Relaxed point defects in HfRh6Sc5 (Cmmm)

Each is one defect in a periodic cell, named by the atoms that it adds and removes. Nearby atoms may have rearranged, and its site needn't be the most stable one. Unless it was free, the lattice is the bulk crystal's, which may come from another functional.

One Hf vacancy (Hf3Rh24Sc20), relaxed in r2SCAN:
47
Lattice="-6.8232 -6.822 0 -2.2744 6.822 6.458 -4.5488 13.6441 0" pbc="T T T"
Sc -4.639 -4.621 0
Sc -6.825 -2.301 0
Hf -4.552 0.001 0
Sc -2.143 2.163 0
Sc -6.859 2.326 0
Sc -4.513 4.496 0
Sc -9.229 4.659 0
Hf -6.82 6.821 0
Hf -2.274 6.822 0
Sc -4.547 9.123 0
Sc -6.733 11.443 0
Rh -4.539 -2.265 1.589
Rh -6.836 0.005 1.588
Rh -2.341 -0.006 1.638
Rh -9.096 2.246 1.603
Rh -4.547 2.255 1.596
Rh -6.825 4.567 1.596
Rh -2.276 4.576 1.603
Rh -9.031 6.828 1.638
Rh -4.536 6.817 1.588
Rh -6.833 9.087 1.589
Rh -11.366 9.145 1.659
Rh -4.554 11.321 1.659
Sc -4.549 13.644 3.064
Sc -4.549 0 3.229
Sc -6.825 2.276 3.232
Sc -2.273 2.277 3.229
Sc -9.099 4.545 3.229
Sc -4.547 4.546 3.232
Sc -6.823 6.822 3.229
Sc -9.099 9.098 3.226
Sc -4.548 9.099 3.229
Sc -11.373 11.367 3.229
Sc -6.822 11.368 3.226
Sc -2.274 6.822 3.394
Rh -9.092 2.323 4.799
Rh -2.28 4.499 4.799
Rh -4.616 6.816 4.82
Rh -11.305 13.65 4.82
Rh -6.813 4.557 4.869
Rh -9.11 6.827 4.87
Rh -11.371 9.068 4.855
Rh -6.822 9.077 4.862
Rh -9.099 11.389 4.862
Rh -4.55 11.399 4.855
Rh -6.811 13.639 4.87
Rh -9.107 15.909 4.869
